Relaxed crystal structures

LiZn4P3 (Cm), relaxed in r2SCAN:
{"group": "Im", "cell": {"a": 12.027, "b": 3.988, "c": 5.709, "beta": 90.03}, "sites": [["Li", "2a", 0.8333, 0, 0.25], ["Zn", "2a", 0.1678, 0, 0.2547], ["Zn", "2a", 0.4974, 0, 0.738], ["Zn", "2a", 0.8432, 0, 0.7483], ["Zn", "2a", 0.1617, 0, 0.7659], ["P", "2a", 0.0008, 0, 0.0052], ["P", "2a", 0.3331, 0, 0.004], ["P", "2a", 0.6667, 0, -0.001]]}

LiMgZn3P3 (Cm), relaxed in r2SCAN:
{"group": "Im", "cell": {"a": 12.132, "b": 4.027, "c": 5.761, "beta": 90.03}, "sites": [["Li", "2a", 0.8333, 0, 0.25], ["Mg", "2a", 0.1681, 0, 0.2531], ["Zn", "2a", 0.4949, 0, 0.7379], ["Zn", "2a", 0.846, 0, 0.7472], ["Zn", "2a", 0.1615, 0, 0.7629], ["P", "2a", -0.0004, 0, 0.0035], ["P", "2a", 0.3355, 0, 0.0017], ["P", "2a", 0.6653, 0, 0.0082]]}

LiMgCd3P3 (Cm), relaxed in r2SCAN:
{"group": "Im", "cell": {"a": 12.955, "b": 4.272, "c": 6.172, "beta": 90.15}, "sites": [["Li", "2a", 0.8333, 0, 0.25], ["Mg", "2a", 0.1735, 0, 0.2489], ["Cd", "2a", 0.4973, 0, 0.7555], ["Cd", "2a", 0.8568, 0, 0.7465], ["Cd", "2a", 0.158, 0, 0.7547], ["P", "2a", 0.005, 0, 0.0229], ["P", "2a", 0.331, 0, -0.0017], ["P", "2a", 0.676, 0, -0.0093]]}

Li2Zn2TlP3 (Imm2), relaxed in r2SCAN:
{"group": "Imm2", "cell": {"a": 12.451, "b": 4.122, "c": 5.729}, "sites": [["Li", "4c", 0.1678, 0, 0.25], ["Tl", "2b", 0, 0.5, 0.2352], ["Zn", "4c", 0.1674, 0, 0.7426], ["P", "2a", 0, 0, -0.0426], ["P", "4c", 0.3258, 0, 0.0018]]}

Mg2CuCd2P3 (Imm2), relaxed in r2SCAN:
{"group": "Imm2", "cell": {"a": 12.675, "b": 4.112, "c": 6.262}, "sites": [["Mg", "4c", 0.1684, 0, 0.25], ["Cu", "2b", 0, 0.5, 0.2285], ["Cd", "4c", 0.1383, 0, 0.7543], ["P", "2a", 0, 0, 0.0481], ["P", "4c", 0.3314, 0, -0.0061]]}

Li2Cd2AlP3 (Imm2), relaxed in r2SCAN:
{"group": "Imm2", "cell": {"a": 12.419, "b": 4.132, "c": 5.995}, "sites": [["Li", "4c", 0.178, 0, 0.25], ["Al", "2b", 0, 0.5, 0.2696], ["Cd", "4c", 0.151, 0, 0.7523], ["P", "2a", 0, 0, 0.0505], ["P", "4c", 0.3392, 0, -0.0146]]}

Li2Hg2AlP3 (Imm2), relaxed in r2SCAN:
{"group": "Imm2", "cell": {"a": 12.511, "b": 4.157, "c": 5.933}, "sites": [["Li", "4c", 0.1826, 0, 0.25], ["Al", "2b", 0, 0.5, 0.2679], ["Hg", "4c", 0.151, 0, 0.7546], ["P", "2a", 0, 0, 0.0504], ["P", "4c", 0.3418, 0, -0.0124]]}

NaMgCd3P3 (Cm), relaxed in r2SCAN:
{"group": "Im", "cell": {"a": 13.198, "b": 4.332, "c": 6.276, "beta": 89.85}, "sites": [["Na", "2a", 0.8333, 0, 0.25], ["Mg", "2a", 0.1763, 0, 0.2458], ["Cd", "2a", 0.5021, 0, 0.7519], ["Cd", "2a", 0.8606, 0, 0.7496], ["Cd", "2a", 0.158, 0, 0.7508], ["P", "2a", 0.0107, 0, 0.0188], ["P", "2a", 0.3356, 0, 0.0134], ["P", "2a", 0.6722, 0, -0.017]]}

LiMgCd3P3 (Cm), relaxed in r2SCANh:
{"group": "Im", "cell": {"a": 12.94, "b": 4.266, "c": 6.158, "beta": 90.16}, "sites": [["Li", "2a", 0.8333, 0, 0.25], ["Mg", "2a", 0.1735, 0, 0.249], ["Cd", "2a", 0.4973, 0, 0.7558], ["Cd", "2a", 0.8567, 0, 0.7466], ["Cd", "2a", 0.1579, 0, 0.7549], ["P", "2a", 0.005, 0, 0.0232], ["P", "2a", 0.3308, 0, -0.0016], ["P", "2a", 0.6759, 0, -0.0093]]}
